Relaxed crystal structures

AgGa4P3Se2 (R-3m), relaxed in r2SCAN+rVV10:
{"group": "R-3m", "cell": {"a": 3.842, "c": 49.656}, "sites": [["Ag", "3a", 0, 0, 0], ["Ga", "6c", 0, 0, 0.1414], ["Ga", "6c", 0, 0, 0.4109], ["P", "3b", 0, 0, 0.5], ["P", "6c", 0, 0, 0.094], ["Se", "6c", 0, 0, 0.3631]]}

AgGa4P3Se2 (I-4m2), relaxed in r2SCAN+rVV10:
{"group": "I-4m2", "cell": {"a": 3.869, "c": 29.09}, "sites": [["Ag", "2a", 0, 0, 0], ["Se", "4f", 0, 0.5, 0.0611], ["Ga", "4e", 0.5, 0.5, 0.111], ["P", "4f", 0.5, 0, 0.1571], ["Ga", "4e", 0, 0, 0.2036], ["P", "2c", 0, 0.5, 0.25]]}

AgGa4P3Se2 (Cmc21), relaxed in r2SCAN+rVV10:
{"group": "Cmc2_1", "cell": {"a": 3.854, "b": 35.138, "c": 6.419}, "sites": [["Ag", "4a", 0, 0.0295, 0.472], ["Se", "4a", 0, 0.0417, 0.8763], ["Ga", "4a", 0.5, 0.0782, -0.0142], ["Se", "4a", 0.5, 0.0768, 0.3562], ["Ga", "4a", 0.5, 0.1411, 0.4797], ["P", "4a", 0.5, 0.14, 0.8503], ["Ga", "4a", 0, 0.1712, -0.0203], ["P", "4a", 0, 0.172, 0.3509], ["Ga", "4a", 0, 0.2348, 0.4787], ["P", "4a", 0, 0.234, 0.8509]]}

AgGa4P3Se2 (C2), relaxed in r2SCAN+rVV10:
{"group": "C2", "cell": {"a": 11.072, "b": 11.072, "c": 14.433, "beta": 100.94}, "sites": [["Se", "4c", 0.2623, -0.0038, 0.0023], ["Se", "2a", 0, 0.2596, 0], ["Se", "2a", 0, 0.7366, 0], ["Ag", "4c", 0.1575, 0.8643, 0.1085], ["Ag", "4c", 0.8938, 0.1265, 0.1031], ["Ga", "4c", 0.4075, 0.1181, 0.1088], ["Ga", "4c", 0.1468, 0.3782, 0.1073], ["Se", "4c", 0.0543, 0, 0.2166], ["Se", "4c", 0.3112, 0.7465, 0.2292], ["P", "4c", 0.2995, 0.2491, 0.1999], ["P", "4c", 0.554, -0.0021, 0.2107], ["Ga", "4c", 0.2067, 0.1298, 0.3086], ["Ga", "4c", 0.9459, 0.8698, 0.3069], ["Ga", "4c", 0.4614, 0.8785, 0.3167], ["Ga", "4c", 0.2, 0.6171, 0.3151], ["P", "4c", 0.3528, 0.0036, 0.4045], ["P", "4c", 0.8505, -0.0064, 0.4073], ["P", "4c", 0.1077, 0.2503, 0.4094], ["P", "4c", 0.0956, 0.7472, 0.4017], ["Ga", "4c", 0.2458, 0.8734, 0.4928], ["Ga", "2b", 0, 0.1219, 0.5], ["Ga", "2b", 0, 0.6263, 0.5]]}

AgGa4P3Se2 (P-4m2), relaxed in r2SCAN+rVV10:
{"group": "P-4m2", "cell": {"a": 3.867, "c": 116.451}, "sites": [["Ga", "1a", 0, 0, 0], ["Se", "2g", 0, 0.5, 0.0124], ["Ag", "2f", 0.5, 0.5, 0.0277], ["Se", "2g", 0.5, 0, 0.0429], ["Ga", "2e", 0, 0, 0.0554], ["Se", "2g", 0, 0.5, 0.0678], ["Ag", "2f", 0.5, 0.5, 0.083], ["Se", "2g", 0.5, 0, 0.0983], ["Ga", "2e", 0, 0, 0.1107], ["Se", "2g", 0, 0.5, 0.1231], ["Ag", "2f", 0.5, 0.5, 0.1384], ["Se", "2g", 0.5, 0, 0.1536], ["Ga", "2e", 0, 0, 0.1661], ["Se", "2g", 0, 0.5, 0.1785], ["Ag", "2f", 0.5, 0.5, 0.1937], ["Se", "2g", 0.5, 0, 0.209], ["Ga", "2e", 0, 0, 0.2215], ["P", "2g", 0, 0.5, 0.233], ["Ga", "2f", 0.5, 0.5, 0.2446], ["P", "2g", 0.5, 0, 0.2562], ["Ga", "2e", 0, 0, 0.2678], ["P", "2g", 0, 0.5, 0.2794], ["Ga", "2f", 0.5, 0.5, 0.2911], ["P", "2g", 0.5, 0, 0.3027], ["Ga", "2e", 0, 0, 0.3143], ["P", "2g", 0, 0.5, 0.3259], ["Ga", "2f", 0.5, 0.5, 0.3375], ["P", "2g", 0.5, 0, 0.3491], ["Ga", "2e", 0, 0, 0.3607], ["P", "2g", 0, 0.5, 0.3723], ["Ga", "2f", 0.5, 0.5, 0.3839], ["P", "2g", 0.5, 0, 0.3955], ["Ga", "2e", 0, 0, 0.4071], ["P", "2g", 0, 0.5, 0.4187], ["Ga", "2f", 0.5, 0.5, 0.4303], ["P", "2g", 0.5, 0, 0.442], ["Ga", "2e", 0, 0, 0.4536], ["P", "2g", 0, 0.5, 0.4652], ["Ga", "2f", 0.5, 0.5, 0.4768], ["P", "2g", 0.5, 0, 0.4884], ["Ga", "1d", 0, 0, 0.5]]}

AgGa4P3Se2 (P2), relaxed in r2SCAN+rVV10:
{"group": "P2", "cell": {"a": 28.64, "b": 5.541, "c": 10.943, "beta": 90.03}, "sites": [["Se", "1a", 0, 0.22, 0], ["Se", "1b", 0, 0.2533, 0.5], ["Se", "2e", 0.01, 0.7367, 0.2482], ["Ag", "2e", 0.053, 0.0056, 0.6485], ["Ag", "2e", 0.055, 0.4699, 0.8546], ["Ga", "2e", 0.0561, -0.0114, 0.1159], ["Ga", "2e", 0.0551, 0.4847, 0.3817], ["Se", "2e", 0.122, 0.228, 0.7506], ["Se", "2e", 0.1016, 0.2468, 0.246], ["Se", "2e", 0.1087, 0.7658, -0.0128], ["Se", "2e", 0.1069, 0.7054, 0.5156], ["Ag", "2e", 0.1628, 0.4806, 0.1126], ["Ag", "2e", 0.1553, -0.0254, 0.3731], ["Ga", "2e", 0.1667, 0.4937, 0.6284], ["Ga", "2e", 0.1705, -0.0132, 0.882], ["Se", "2e", 0.2185, 0.7406, 0.2518], ["Se", "2e", 0.2163, 0.2408, 0.4978], ["P", "2e", 0.2149, 0.7318, 0.752], ["P", "2e", 0.2165, 0.2286, 1.0028], ["Ga", "2e", 0.265, -0.0231, 0.6322], ["Ga", "2e", 0.2626, 0.4712, 0.8763], ["Ga", "2e", 0.2661, -0.0119, 0.1184], ["Ga", "2e", 0.2688, 0.4926, 0.3712], ["P", "2e", 0.312, 0.2339, 0.7504], ["P", "2e", 0.313, 0.2309, 0.2485], ["P", "2e", 0.3116, 0.726, -0.0026], ["P", "2e", 0.3126, 0.738, 0.5026], ["Ga", "2e", 0.3593, 0.4831, 0.1234], ["Ga", "2e", 0.3597, -0.015, 0.3752], ["Ga", "2e", 0.3593, 0.482, 0.6258], ["Ga", "2e", 0.3587, -0.0207, 0.875], ["P", "2e", 0.4061, 0.7326, 0.2497], ["P", "2e", 0.4064, 0.2344, 0.5001], ["P", "2e", 0.4062, 0.7323, 0.7502], ["P", "2e", 0.406, 0.2301, -0.0005], ["Ga", "2e", 0.4531, -0.0173, 0.6252], ["Ga", "2e", 0.453, 0.4813, 0.8752], ["Ga", "2e", 0.4531, -0.0179, 0.1248], ["Ga", "2e", 0.4532, 0.4833, 0.3745], ["P", "2e", 0.5, 0.2324, 0.2498], ["P", "1c", 0.5, 0.7311, 0], ["P", "1d", 0.5, 0.7335, 0.5]]}

AgGa4P3Se2 (C2), relaxed in r2SCAN+rVV10:
{"group": "C2", "cell": {"a": 12.354, "b": 5.619, "c": 8.834, "beta": 134.95}, "sites": [["Ag", "2a", 0, 0, 0], ["Ga", "4c", 0.4119, 0.0445, 0.2218], ["Ga", "4c", 0.8069, 0.0453, 0.4225], ["Se", "4c", 0.2057, 0.313, 0.1015], ["P", "4c", 0.1049, 0.7754, 0.3122], ["P", "2b", 0, 0.2842, 0.5]]}

AgGa4P3Se2 (R3m), relaxed in r2SCAN+rVV10:
{"group": "R3m", "cell": {"a": 3.922, "c": 49.329}, "sites": [["Ag", "3a", 0, 0, 0], ["Se", "3a", 0, 0, 0.0527], ["Ga", "3a", 0, 0, 0.4066], ["P", "3a", 0, 0, 0.4537], ["Ga", "3a", 0, 0, 0.8029], ["P", "3a", 0, 0, 0.8501], ["Ga", "3a", 0, 0, 0.1993], ["P", "3a", 0, 0, 0.2467], ["Ga", "3a", 0, 0, 0.5956], ["Se", "3a", 0, 0, 0.6435]]}

AgGa4P3Se2 (P1), relaxed in r2SCAN+rVV10:
{"group": "P1", "cell": {"a": 5.563, "b": 6.727, "c": 12.704, "alpha": 88.44, "beta": 89.48, "gamma": 66.02}, "sites": [["Ga", "1a", 0, 0, 0.997], ["Ga", "1a", 0.6929, 0.6015, 0.0894], ["Ga", "1a", 0.4075, 0.1858, 0.1783], ["Ga", "1a", 0.0973, 0.8001, 0.2905], ["Ag", "1a", 0.7674, 0.3988, 0.4092], ["Ag", "1a", 0.5108, 0.014, 0.5167], ["Ga", "1a", 0.1692, 0.6314, 0.6204], ["Ga", "1a", 0.8872, 0.2127, 0.7194], ["Ga", "1a", 0.5968, 0.815, 0.805], ["Ga", "1a", 0.2937, 0.413, 0.899], ["P", "1a", 0.2981, 0.8917, 0.1428], ["Se", "1a", 0.0044, 0.4859, 0.2403], ["Se", "1a", 0.6803, 0.0811, 0.3311], ["Se", "1a", 0.3357, 0.7237, 0.453], ["Se", "1a", 0.0694, 0.332, 0.5702], ["P", "1a", 0.7935, 0.9248, 0.6665], ["P", "1a", 0.4946, 0.519, 0.7566], ["P", "1a", 0.2026, 0.1103, 0.8573], ["P", "1a", 0.8971, 0.7057, 0.95], ["P", "1a", 0.6038, 0.3017, 0.0409]]}

AgGa4P3Se2 (C2/c), relaxed in r2SCAN+rVV10:
{"group": "C2/c", "cell": {"a": 5.449, "b": 5.45, "c": 29.923, "beta": 105.35}, "sites": [["Ag", "4a", 0, 0, 0.5], ["P", "4e", 0, 0.8651, 0.25], ["Ga", "8f", 0.3181, 0.6149, 0.297], ["P", "8f", 0.6363, 0.8649, 0.344], ["Ga", "8f", 0.4572, 0.1179, 0.3907], ["Se", "8f", 0.2802, 0.8654, 0.4419]]}
